Relaxed structures from a DFT study of Al on Si's site at the quadruple Shockley stacking fault (4,4) on (0001) in SiC (P63mc); 4H polytype

They can include metastable forms, forms that only their symmetry keeps from distorting, and reference structures, such as a clean host or a free molecule. Many lattices were held, and may come from another functional. Learned potentials proposed many of the starting structures, and made any amorphous part.

A periodic cell with the fault and a point defect at one site (1 Al, 144 C and 143 Si atoms, charge -1), relaxed in r2SCAN:
288
Lattice="9.2277 -5.3276 0 0 10.6552 0 0 0 30.1986" pbc="T T T"
Si 4.615 -2.665 0.007
Si 7.691 -2.664 0.006
Si 0.001 -0.001 0.006
Si 3.077 -0.001 0.006
Si 6.153 -0.001 0.008
Si 1.539 2.663 0.006
Si 4.615 2.663 0.007
Si 7.691 2.663 0.006
Si 0.001 5.327 0.007
Si 3.077 5.327 0.008
Si 6.153 5.327 0.006
Si 1.539 7.991 0.006
C 4.615 -2.664 1.902
C 7.691 -2.664 1.902
C 0.001 0 1.901
C 3.077 0 1.902
C 6.153 -0.001 1.903
C 1.539 2.663 1.902
C 4.615 2.663 1.902
C 7.691 2.663 1.902
C 0.001 5.327 1.902
C 3.077 5.327 1.903
C 6.153 5.327 1.902
C 1.539 7.991 1.902
Si 6.153 -3.552 2.524
Si 1.539 -0.888 2.524
Si 4.615 -0.888 2.525
Si 7.691 -0.889 2.524
Si 0.001 1.775 2.524
Si 3.077 1.775 2.524
Si 6.153 1.775 2.524
Si 1.539 4.439 2.524
Si 4.615 4.439 2.524
Si 7.691 4.439 2.524
Si 0.001 7.103 2.524
Si 3.077 7.103 2.524
C 6.153 -3.552 4.411
C 1.539 -0.888 4.411
C 4.614 -0.888 4.412
C 7.691 -0.888 4.411
C 0.001 1.776 4.411
C 3.077 1.776 4.411
C 6.153 1.776 4.411
C 1.539 4.439 4.411
C 4.615 4.439 4.411
C 7.691 4.439 4.411
C 0.001 7.103 4.411
C 3.077 7.103 4.411
Si 7.691 -4.44 5.043
Si 3.076 -1.776 5.043
Si 6.153 -1.776 5.043
Si 1.539 0.888 5.043
Si 4.615 0.888 5.043
Si 7.691 0.888 5.043
Si 0.001 3.551 5.043
Si 3.077 3.551 5.043
Si 6.153 3.552 5.043
Si 1.539 6.215 5.043
Si 4.615 6.215 5.043
Si 0.001 8.879 5.043
C 7.69 -4.44 6.934
C 3.076 -1.776 6.934
C 6.152 -1.776 6.934
C 1.538 0.888 6.934
C 4.614 0.888 6.934
C 7.69 0.888 6.934
C 0 3.551 6.934
C 3.076 3.552 6.934
C 6.152 3.552 6.934
C 1.538 6.215 6.934
C 4.614 6.216 6.934
C 0 8.879 6.934
Si 6.152 -3.552 7.562
Si 1.538 -0.888 7.562
Si 4.614 -0.888 7.561
Si 7.69 -0.888 7.561
Si 0 1.776 7.562
Si 3.076 1.776 7.562
Si 6.152 1.776 7.561
Si 1.538 4.439 7.561
Si 4.614 4.44 7.561
Si 7.69 4.44 7.562
Si 0.001 7.103 7.562
Si 3.076 7.103 7.561
C 6.152 -3.552 9.445
C 1.538 -0.888 9.445
C 4.614 -0.888 9.445
C 7.69 -0.888 9.445
C 0 1.776 9.445
C 3.076 1.776 9.445
C 6.152 1.776 9.445
C 1.538 4.44 9.445
C 4.614 4.44 9.444
C 7.69 4.44 9.445
C 0 7.104 9.445
C 3.076 7.104 9.445
Si 4.614 -2.664 10.076
Si 7.69 -2.664 10.076
Si 0 0 10.077
Si 3.076 0 10.077
Si 6.152 0 10.075
Si 1.538 2.664 10.077
Si 4.614 2.664 10.076
Si 7.69 2.664 10.077
Si 0 5.327 10.076
Si 3.076 5.328 10.075
Si 6.152 5.328 10.077
Si 1.538 7.992 10.077
C 4.613 -2.664 11.958
C 7.69 -2.664 11.959
C 0 0 11.959
C 3.076 0 11.959
C 6.152 0 11.956
C 1.538 2.664 11.959
C 4.614 2.664 11.958
C 7.69 2.664 11.959
C 0 5.327 11.958
C 3.076 5.328 11.956
C 6.152 5.328 11.959
C 1.538 7.991 11.959
Si 7.69 -4.44 12.592
Si 3.076 -1.776 12.592
Si 6.151 -1.775 12.59
Si 1.538 0.888 12.593
Si 4.615 0.888 12.59
Si 7.689 0.887 12.59
Si 0 3.551 12.592
Si 3.076 3.553 12.59
Si 6.152 3.552 12.592
Si 1.538 6.215 12.59
Si 4.613 6.215 12.59
Si 0 8.879 12.593
C 7.689 -4.44 14.472
C 3.075 -1.776 14.472
C 6.151 -1.774 14.468
C 1.539 0.888 14.472
C 4.616 0.888 14.469
C 7.689 0.886 14.469
C 0 3.551 14.472
C 3.076 3.553 14.468
C 6.152 3.552 14.472
C 1.539 6.214 14.468
C 4.612 6.215 14.469
C 0 8.878 14.472
Si 6.148 -3.55 15.106
Si 1.537 -0.888 15.115
Si 4.613 -0.887 15.11
Si 7.689 -0.889 15.109
Si 0 1.775 15.115
Si 3.079 1.778 15.106
Si 6.153 1.776 15.11
Si 1.538 4.438 15.11
Si 4.614 4.44 15.11
Si 7.69 4.44 15.115
Si 0 7.099 15.106
Si 3.075 7.103 15.109
C 6.143 -3.547 16.983
C 1.536 -0.888 16.998
C 4.612 -0.886 16.996
C 7.689 -0.892 16.996
C 0 1.773 16.998
C 3.085 1.78 16.983
C 6.155 1.775 16.996
C 1.539 4.436 16.996
C 4.616 4.442 16.996
C 7.691 4.44 16.998
C 0 7.093 16.983
C 3.073 7.103 16.996
Si 7.679 -4.434 17.637
Si 3.071 -1.774 17.629
Si 6.148 -1.777 17.627
Si 1.549 0.894 17.637
Si 4.616 0.891 17.627
Si 7.692 0.884 17.627
Si 0 3.545 17.629
Si 3.08 3.551 17.627
Si 6.157 3.554 17.629
Si 1.536 6.212 17.627
Si 4.612 6.219 17.627
Si 0 8.866 17.637
C 7.62 -4.4 19.482
C 3.072 -1.775 19.511
C 6.142 -1.767 19.512
C 1.608 0.927 19.482
C 4.628 0.89 19.512
C 7.685 0.873 19.512
C 0 3.546 19.511
C 3.086 3.561 19.512
C 6.156 3.553 19.511
C 1.543 6.2 19.512
C 4.6 6.217 19.512
C 0 8.797 19.482
Si 7.678 -2.673 20.128
Si 3.075 0.013 20.128
Si 6.152 -0.001 20.135
Si 1.55 2.654 20.127
Si 4.62 2.666 20.134
Si 7.703 2.657 20.128
Si 0 5.32 20.134
Si 3.076 5.326 20.135
Si 6.154 5.341 20.128
Si 1.525 7.984 20.127
Si 4.608 7.993 20.134
Al 0 10.654 20.139
C 7.691 -2.666 22.027
C 3.076 -0.002 22.027
C 6.152 -0.002 22.028
C 1.538 2.662 22.027
C 4.615 2.663 22.027
C 7.69 2.663 22.027
C 0 5.326 22.027
C 3.076 5.326 22.028
C 6.153 5.326 22.027
C 1.538 7.991 22.027
C 4.614 7.99 22.027
C 0.001 -0.001 22.118
Si 6.155 -3.554 22.645
Si 4.611 -0.888 22.646
Si 7.691 -0.893 22.646
Si 3.074 1.773 22.645
Si 6.155 1.776 22.646
Si 1.538 4.435 22.646
Si 4.618 4.44 22.646
Si 0 7.105 22.645
Si 3.074 7.104 22.646
Si 0 1.762 22.658
Si 7.701 4.445 22.658
Si 1.527 9.772 22.658
C 4.615 -0.89 24.542
C 7.691 -0.888 24.542
C 3.076 1.774 24.542
C 6.151 1.774 24.542
C 1.538 4.44 24.542
C 4.614 4.437 24.542
C 0.001 7.103 24.542
C 3.078 7.102 24.542
C 6.153 7.102 24.542
C 1.548 -0.894 24.557
C 0.001 1.785 24.557
C 7.682 4.433 24.557
Si 7.692 -4.442 25.17
Si 3.079 -1.779 25.173
Si 6.154 -1.777 25.166
Si 1.537 0.886 25.17
Si 4.614 0.886 25.166
Si 7.69 0.888 25.166
Si 6.15 3.549 25.173
Si 0.001 3.553 25.173
Si 3.076 3.55 25.166
Si 1.539 6.215 25.166
Si 4.615 6.213 25.166
Si 0.001 8.88 25.169
C 7.69 -4.441 27.069
C 3.08 -1.779 27.071
C 6.154 -1.777 27.066
C 1.539 0.887 27.069
C 4.615 0.886 27.066
C 7.69 0.888 27.066
C 6.15 3.549 27.071
C 0.001 3.554 27.071
C 3.076 3.551 27.066
C 1.54 6.215 27.066
C 4.615 6.214 27.066
C 0.001 8.878 27.069
Si 6.153 -3.553 27.686
Si 1.54 -0.89 27.686
Si 4.616 -0.89 27.686
Si 7.691 -0.888 27.687
Si 0.001 1.776 27.686
Si 3.077 1.775 27.686
Si 6.152 1.774 27.687
Si 1.539 4.44 27.686
Si 4.614 4.438 27.687
Si 7.69 4.438 27.686
Si 0.001 7.103 27.685
Si 3.078 7.102 27.687
C 6.152 -3.552 29.577
C 1.539 -0.889 29.577
C 4.615 -0.888 29.578
C 7.69 -0.888 29.578
C 0.001 1.775 29.577
C 3.077 1.775 29.577
C 6.153 1.774 29.578
C 1.539 4.439 29.578
C 4.614 4.439 29.578
C 7.691 4.439 29.577
C 0.001 7.102 29.577
C 3.077 7.102 29.578

A periodic cell with the fault and a point defect at one site (1 Al, 144 C and 143 Si atoms, charge -1), relaxed in r2SCAN:
288
Lattice="9.2277 -5.3276 0 0 10.6552 0 0 0 30.1986" pbc="T T T"
Si 4.615 -2.665 0.012
Si 7.688 -2.665 0.012
Si 0.001 0.001 0.009
Si 3.075 -0.012 0.02
Si 6.149 0.001 0.009
Si 1.527 2.669 0.02
Si 4.624 2.669 0.02
Si 7.69 2.662 0.012
Si 0 5.328 0.012
Si 3.075 5.325 0.009
Si 6.151 5.328 0.012
Si 1.536 7.991 0.012
C 7.674 -2.662 1.902
C 3.076 -0.087 1.869
C 0.003 0.002 1.899
C 6.148 0.002 1.899
C 9.218 0.012 1.902
C 1.462 2.707 1.869
C 4.688 2.707 1.869
C 7.705 2.666 1.902
C 3.075 5.324 1.899
C 6.161 5.34 1.902
C 1.532 7.977 1.902
C 4.619 7.977 1.902
Si 6.151 -3.552 2.524
Si 1.55 -0.894 2.514
Si 4.601 -0.894 2.514
Si 7.685 -0.885 2.52
Si 0 1.789 2.514
Al 3.075 1.776 2.516
Si 6.151 1.789 2.514
Si 1.526 4.432 2.514
Si 4.625 4.432 2.514
Si 7.694 4.442 2.52
Si 0 7.103 2.524
Si 3.076 7.098 2.52
C 6.152 -3.551 4.414
C 1.538 -0.887 4.412
C 4.614 -0.887 4.412
C 7.689 -0.887 4.412
C 0 1.776 4.412
C 6.151 1.776 4.412
C 1.538 4.44 4.412
C 4.613 4.44 4.412
C 7.69 4.44 4.412
C 0 7.104 4.415
C 3.076 7.103 4.412
C 3.076 1.776 4.498
Si 7.693 -4.438 5.037
Si 3.076 -1.772 5.037
Si 6.149 -1.774 5.037
Si 1.549 0.895 5.047
Si 4.603 0.894 5.047
Si 7.687 0.89 5.038
Si 3.076 3.54 5.047
Si 0.002 3.551 5.037
Si 6.149 3.551 5.037
Si 1.538 6.212 5.037
Si 4.613 6.213 5.038
Si 0.003 8.882 5.037
C 7.689 -4.44 6.938
C 3.076 -1.774 6.939
C 6.153 -1.776 6.938
C 7.691 0.888 6.938
C 0.001 3.551 6.939
C 6.151 3.552 6.939
C 9.227 3.552 6.938
C 1.538 6.217 6.938
C 4.614 6.217 6.938
C 1.529 0.883 6.951
C 4.623 0.883 6.951
C 3.076 3.562 6.951
Si 6.152 -3.551 7.556
Si 1.536 -0.887 7.56
Si 4.616 -0.887 7.56
Si 7.691 -0.888 7.556
Si -0.001 1.774 7.56
Si 3.076 1.776 7.552
Si 6.153 1.774 7.56
Si 1.539 4.442 7.56
Si 4.613 4.442 7.56
Si 7.689 4.44 7.556
Si 0 7.104 7.555
Si 3.076 7.105 7.556
C 6.152 -3.551 9.45
C 9.226 -3.55 9.453
C 4.614 -0.89 9.453
C 7.69 -0.887 9.45
C 3.076 1.776 9.451
C 6.154 1.777 9.453
C 1.536 4.441 9.453
C 4.616 4.441 9.453
C 7.691 4.44 9.45
C 0 7.104 9.45
C 3.076 7.103 9.45
C 1.538 9.765 9.453
Si 4.614 -2.664 10.073
Si 7.69 -2.663 10.073
Si 0.001 0 10.072
Si 3.076 0.001 10.072
Si 6.152 0.001 10.072
Si 1.538 2.664 10.072
Si 4.614 2.664 10.072
Si 7.69 2.665 10.073
Si 0 5.328 10.073
Si 3.076 5.328 10.072
Si 6.153 5.328 10.073
Si 1.538 7.991 10.073
C 4.614 -2.664 11.965
C 7.69 -2.663 11.966
C 0.001 0 11.965
C 3.077 0 11.965
C 6.152 0 11.965
C 1.538 2.664 11.965
C 4.615 2.664 11.965
C 7.691 2.664 11.965
C 0 5.328 11.965
C 3.076 5.328 11.965
C 6.153 5.328 11.965
C 1.539 7.991 11.966
Si 7.691 -4.439 12.588
Si 3.077 -1.776 12.587
Si 6.152 -1.776 12.587
Si 1.539 0.888 12.587
Si 4.614 0.888 12.587
Si 7.69 0.888 12.588
Si 0 3.552 12.587
Si 3.077 3.552 12.587
Si 6.153 3.552 12.587
Si 1.538 6.216 12.588
Si 4.615 6.215 12.588
Si 0.001 8.88 12.588
C 7.69 -4.44 14.477
C 3.077 -1.776 14.477
C 6.152 -1.776 14.477
C 1.539 0.888 14.477
C 4.614 0.888 14.477
C 7.69 0.888 14.477
C 0.001 3.552 14.477
C 3.076 3.552 14.477
C 6.152 3.552 14.477
C 1.539 6.215 14.477
C 4.614 6.215 14.477
C 0.001 8.879 14.477
Si 6.152 -3.552 15.106
Si 1.539 -0.888 15.106
Si 4.614 -0.888 15.106
Si 7.69 -0.888 15.106
Si 0.001 1.776 15.106
Si 3.077 1.776 15.106
Si 6.152 1.776 15.106
Si 1.538 4.44 15.106
Si 4.614 4.44 15.106
Si 7.69 4.44 15.106
Si 0.001 7.104 15.106
Si 3.076 7.104 15.106
C 6.152 -3.552 17
C 1.538 -0.888 17
C 4.614 -0.888 17
C 7.69 -0.888 17
C 0 1.776 17
C 3.076 1.776 17
C 6.152 1.776 17
C 1.538 4.439 17
C 4.614 4.439 17
C 7.69 4.439 17
C 0 7.103 17
C 3.076 7.103 17
Si 7.69 -4.44 17.625
Si 3.076 -1.776 17.625
Si 6.152 -1.776 17.625
Si 1.538 0.888 17.625
Si 4.614 0.888 17.625
Si 7.69 0.888 17.625
Si 0 3.551 17.625
Si 3.076 3.551 17.625
Si 6.152 3.551 17.625
Si 1.538 6.215 17.625
Si 4.614 6.215 17.625
Si 0 8.879 17.625
C 7.69 -4.44 19.51
C 3.076 -1.776 19.51
C 6.152 -1.776 19.51
C 1.538 0.887 19.511
C 4.614 0.887 19.51
C 7.69 0.887 19.51
C 0 3.551 19.51
C 3.076 3.551 19.51
C 6.152 3.551 19.51
C 1.538 6.215 19.51
C 4.614 6.215 19.511
C 0 8.879 19.51
Si 4.614 -2.664 20.14
Si 7.69 -2.664 20.14
Si 0 -0.001 20.14
Si 3.076 -0.001 20.14
Si 6.152 -0.001 20.14
Si 1.538 2.663 20.14
Si 4.614 2.663 20.14
Si 7.69 2.663 20.139
Si 0 5.327 20.14
Si 3.076 5.327 20.14
Si 6.152 5.327 20.14
Si 1.538 7.991 20.139
C 4.614 -2.665 22.023
C 7.69 -2.665 22.023
C 0 -0.001 22.024
C 3.075 -0.001 22.024
C 6.151 -0.001 22.024
C 1.538 2.663 22.024
C 4.613 2.663 22.024
C 7.689 2.663 22.023
C 0 5.327 22.023
C 3.076 5.327 22.024
C 6.151 5.327 22.023
C 1.538 7.991 22.023
Si 6.152 -3.553 22.654
Si 1.538 -0.889 22.655
Si 4.614 -0.889 22.655
Si 7.69 -0.889 22.654
Si 0 1.775 22.655
Si 3.075 1.775 22.655
Si 6.151 1.775 22.655
Si 1.538 4.439 22.655
Si 4.613 4.439 22.655
Si 7.689 4.439 22.654
Si 0 7.103 22.654
Si 3.076 7.103 22.654
C 6.152 -3.552 24.535
C 4.614 -0.889 24.536
C 7.69 -0.889 24.535
C 0 1.775 24.536
C 3.075 1.775 24.536
C 6.151 1.775 24.536
C 1.538 4.439 24.536
C 4.613 4.439 24.536
C 7.689 4.439 24.535
C 0 7.103 24.535
C 3.076 7.103 24.535
C 1.537 9.766 24.536
Si 3.076 -1.777 25.174
Si 6.152 -1.777 25.173
Si 1.538 0.887 25.175
Si 4.613 0.887 25.175
Si 7.69 0.887 25.172
Si 0 3.551 25.173
Si 3.076 3.55 25.175
Si 6.151 3.551 25.173
Si 9.227 3.551 25.173
Si 1.538 6.215 25.173
Si 4.613 6.215 25.172
Si 7.689 6.214 25.173
C 3.076 -1.776 27.059
C 6.153 -1.777 27.058
C 1.538 0.887 27.061
C 4.613 0.887 27.061
C 7.691 0.886 27.057
C 0 3.551 27.059
C 3.075 3.55 27.061
C 6.151 3.551 27.059
C 9.226 3.55 27.058
C 1.538 6.216 27.058
C 4.613 6.216 27.057
C 7.688 6.214 27.058
Si 6.151 -3.552 27.691
Si 9.226 -3.554 27.691
Si 4.615 -0.889 27.691
Si 7.69 -0.889 27.692
Si 3.075 1.775 27.703
Si 6.153 1.774 27.691
Si 1.538 4.441 27.691
Si 4.613 4.441 27.691
Si 7.688 4.438 27.692
Si 0 7.103 27.691
Si 3.076 7.104 27.692
Si 1.536 9.766 27.691
C 6.151 -3.552 29.57
C 9.223 -3.554 29.565
C 4.617 -0.891 29.565
C 7.69 -0.889 29.572
C 3.075 1.775 29.582
C 6.156 1.773 29.565
C 1.537 4.444 29.565
C 4.614 4.444 29.565
C 7.688 4.439 29.572
C 0 7.103 29.57
C 3.076 7.104 29.572
C 1.533 9.764 29.565

A periodic cell with the fault and a point defect at one site (1 Al, 144 C and 143 Si atoms, charge -1), relaxed in r2SCAN:
288
Lattice="9.2277 -5.3276 0 0 10.6552 0 0 0 30.1986" pbc="T T T"
Si 4.62 -2.667 0.003
Al 0.001 0 0.01
Si 6.152 0 0.004
Si 4.608 2.661 0.003
Si 0 5.335 0.003
Si 3.077 5.328 0.004
C 4.615 -2.664 1.9
C 7.692 -2.663 1.9
C 3.076 -0.002 1.9
C 6.152 0.001 1.902
C 1.536 2.665 1.9
C 4.613 2.664 1.9
C 7.689 2.666 1.9
C 0.001 5.329 1.9
C 3.076 5.328 1.902
C 6.153 5.326 1.9
C 1.54 7.994 1.9
C 0.001 0 1.991
Si 6.156 -3.554 2.515
Si 1.528 -0.881 2.53
Si 4.612 -0.887 2.519
Si 7.691 -0.89 2.519
Si 0 1.764 2.53
Si 3.073 1.774 2.515
Si 6.154 1.779 2.519
Si 1.538 4.438 2.519
Si 4.617 4.441 2.519
Si 7.701 4.446 2.53
Si 0 7.108 2.515
Si 3.075 7.106 2.519
C 6.153 -3.552 4.412
C 1.548 -0.892 4.428
C 4.615 -0.888 4.414
C 7.691 -0.886 4.414
C 0 1.787 4.428
C 3.075 1.776 4.412
C 6.151 1.776 4.414
C 1.538 4.442 4.414
C 4.613 4.439 4.414
C 7.681 4.435 4.428
C 0.001 7.105 4.412
C 3.078 7.104 4.414
Si 7.692 -4.44 5.041
Si 3.079 -1.777 5.045
Si 6.154 -1.776 5.038
Si 1.537 0.888 5.041
Si 4.613 0.888 5.038
Si 7.69 0.89 5.037
Si 0.001 3.555 5.044
Si 3.075 3.552 5.038
Si 6.15 3.551 5.045
Si 1.539 6.218 5.038
Si 4.615 6.215 5.038
Si 0.001 8.882 5.041
C 7.69 -4.439 6.941
C 3.08 -1.777 6.943
C 6.153 -1.775 6.938
C 1.539 0.889 6.941
C 4.614 0.888 6.938
C 7.69 0.89 6.937
C 0.001 3.556 6.943
C 3.075 3.553 6.938
C 6.149 3.551 6.943
C 1.539 6.217 6.938
C 4.615 6.216 6.938
C 0.001 8.88 6.941
Si 6.153 -3.551 7.557
Si 1.54 -0.888 7.558
Si 4.616 -0.888 7.558
Si 7.69 -0.886 7.558
Si 0.001 1.778 7.558
Si 3.076 1.777 7.558
Si 6.151 1.776 7.558
Si 1.538 4.442 7.558
Si 4.613 4.44 7.558
Si 7.689 4.44 7.558
Si 0.001 7.105 7.558
Si 3.077 7.104 7.559
C 6.152 -3.551 9.45
C 1.539 -0.887 9.45
C 3.077 1.777 9.45
C 0 7.104 9.45
C 4.615 -0.887 9.45
C 7.69 -0.887 9.45
C 0 1.777 9.45
C 6.152 1.776 9.451
C 1.539 4.441 9.45
C 4.614 4.441 9.45
C 7.69 4.44 9.45
C 3.076 7.104 9.451
Si 4.614 -2.663 10.073
Si 7.69 -2.663 10.073
Si 0 0.001 10.073
Si 3.076 0.001 10.073
Si 6.152 0.001 10.074
Si 1.538 2.665 10.073
Si 4.614 2.665 10.073
Si 7.69 2.665 10.073
Si 0 5.328 10.073
Si 3.076 5.329 10.074
Si 6.152 5.329 10.073
Si 1.538 7.992 10.073
C 4.614 -2.663 11.964
C 7.69 -2.663 11.964
C 0 0.001 11.963
C 3.076 0.001 11.963
C 6.152 0.001 11.964
C 1.538 2.665 11.964
C 4.614 2.665 11.964
C 7.69 2.665 11.964
C 0 5.328 11.964
C 3.076 5.329 11.964
C 6.152 5.329 11.964
C 1.538 7.992 11.964
Si 7.69 -4.439 12.588
Si 3.076 -1.775 12.588
Si 6.152 -1.775 12.588
Si 1.538 0.889 12.588
Si 4.614 0.889 12.588
Si 7.69 0.889 12.588
Si 0 3.552 12.588
Si 3.076 3.553 12.588
Si 6.152 3.553 12.588
Si 1.538 6.217 12.588
Si 4.614 6.217 12.588
Si 0 8.88 12.588
C 7.69 -4.439 14.476
C 3.076 -1.775 14.476
C 6.152 -1.775 14.476
C 1.538 0.889 14.476
C 4.614 0.889 14.476
C 7.69 0.889 14.476
C 0 3.552 14.476
C 3.076 3.552 14.476
C 6.152 3.552 14.476
C 1.538 6.216 14.476
C 4.614 6.216 14.476
C 0 8.88 14.476
Si 6.152 -3.551 15.107
Si 1.538 -0.887 15.107
Si 4.614 -0.887 15.107
Si 7.69 -0.887 15.108
Si 0 1.776 15.107
Si 3.076 1.777 15.107
Si 6.152 1.777 15.107
Si 1.538 4.44 15.107
Si 4.614 4.44 15.107
Si 7.69 4.44 15.107
Si 0 7.104 15.107
Si 3.076 7.104 15.107
C 6.152 -3.551 16.999
C 1.538 -0.888 16.999
C 4.614 -0.888 16.999
C 7.69 -0.888 16.999
C 0 1.776 16.999
C 3.076 1.776 16.999
C 6.152 1.776 16.999
C 1.538 4.44 16.999
C 4.614 4.44 16.999
C 7.69 4.44 16.999
C 0.001 7.104 16.999
C 3.077 7.104 16.999
Si 7.69 -4.439 17.626
Si 3.076 -1.775 17.626
Si 6.152 -1.776 17.626
Si 1.538 0.888 17.626
Si 4.614 0.888 17.626
Si 7.69 0.889 17.626
Si 0.001 3.552 17.626
Si 3.076 3.552 17.626
Si 6.152 3.552 17.626
Si 1.538 6.216 17.626
Si 4.615 6.216 17.626
Si 0.001 8.88 17.626
C 7.69 -4.44 19.51
C 3.076 -1.776 19.51
C 6.152 -1.776 19.509
C 1.538 0.888 19.51
C 4.614 0.888 19.509
C 7.69 0.888 19.509
C 0.001 3.552 19.51
C 3.076 3.552 19.509
C 6.152 3.552 19.51
C 1.538 6.216 19.509
C 4.615 6.215 19.509
C 0.001 8.88 19.51
Si 4.615 -2.664 20.141
Si 7.69 -2.664 20.141
Si 0.001 0 20.142
Si 3.076 0 20.141
Si 6.152 0 20.139
Si 1.538 2.664 20.141
Si 4.614 2.664 20.141
Si 7.691 2.664 20.141
Si 0.001 5.328 20.141
Si 3.076 5.328 20.139
Si 6.153 5.328 20.141
Si 1.538 7.992 20.141
C 4.615 -2.664 22.022
C 7.69 -2.664 22.023
C 0 0 22.023
C 3.076 0 22.023
C 6.152 0 22.02
C 1.538 2.664 22.023
C 4.614 2.663 22.023
C 7.69 2.664 22.023
C 0.001 5.328 22.022
C 3.077 5.328 22.02
C 6.152 5.327 22.023
C 1.538 7.992 22.023
Si 6.153 -3.552 22.656
Si 1.538 -0.888 22.657
Si 4.615 -0.888 22.654
Si 7.69 -0.887 22.654
Si 0.001 1.776 22.657
Si 3.076 1.776 22.656
Si 6.152 1.775 22.654
Si 1.539 4.44 22.654
Si 4.613 4.44 22.654
Si 7.69 4.44 22.657
Si 0.001 7.104 22.656
Si 3.077 7.103 22.654
C 6.153 -3.552 24.536
C 1.539 -0.888 24.536
C 4.616 -0.888 24.533
C 7.689 -0.886 24.533
C 0 1.777 24.536
C 3.076 1.776 24.536
C 6.151 1.774 24.533
C 1.539 4.441 24.533
C 4.612 4.44 24.533
C 7.689 4.439 24.536
C 0 7.104 24.536
C 3.077 7.102 24.533
Si 7.691 -4.44 25.179
Si 3.079 -1.778 25.171
Si 6.153 -1.776 25.174
Si 1.537 0.887 25.179
Si 4.613 0.887 25.174
Si 7.69 0.889 25.174
Si 6.149 3.55 25.171
Si 0 3.556 25.171
Si 3.075 3.552 25.174
Si 1.539 6.217 25.174
Si 4.615 6.215 25.174
Si 0 8.881 25.179
C 3.085 -1.781 27.048
C 6.144 3.547 27.048
C 0 3.562 27.048
C 7.691 -4.44 27.062
C 6.155 -1.776 27.06
C 1.536 0.887 27.062
C 4.612 0.886 27.06
C 7.689 0.891 27.06
C 3.073 3.551 27.06
C 1.539 6.219 27.06
C 4.616 6.213 27.06
C 0 8.881 27.062
Si 6.157 -3.554 27.693
Si 1.549 -0.894 27.702
Si 4.616 -0.891 27.691
Si 7.692 -0.884 27.692
Si 0 1.788 27.702
Si 3.071 1.773 27.693
Si 6.148 1.776 27.691
Si 1.536 4.443 27.691
Si 4.612 4.436 27.691
Si 7.68 4.434 27.702
Si 0 7.109 27.693
Si 3.08 7.104 27.691
C 1.609 -0.928 29.547
C 0 1.858 29.547
C 7.62 4.4 29.547
C 6.156 -3.554 29.575
C 4.629 -0.891 29.575
C 7.686 -0.873 29.575
C 3.072 1.774 29.575
C 6.142 1.765 29.575
C 4.6 4.437 29.575
C 1.543 4.455 29.575
C 0 7.109 29.575
C 3.087 7.093 29.575
Si 7.704 -2.657 30.195
Si 3.075 -0.015 30.195
Si 1.524 2.671 30.195
Si 7.677 2.673 30.195
Si 6.153 5.312 30.195
Si 1.551 8 30.195
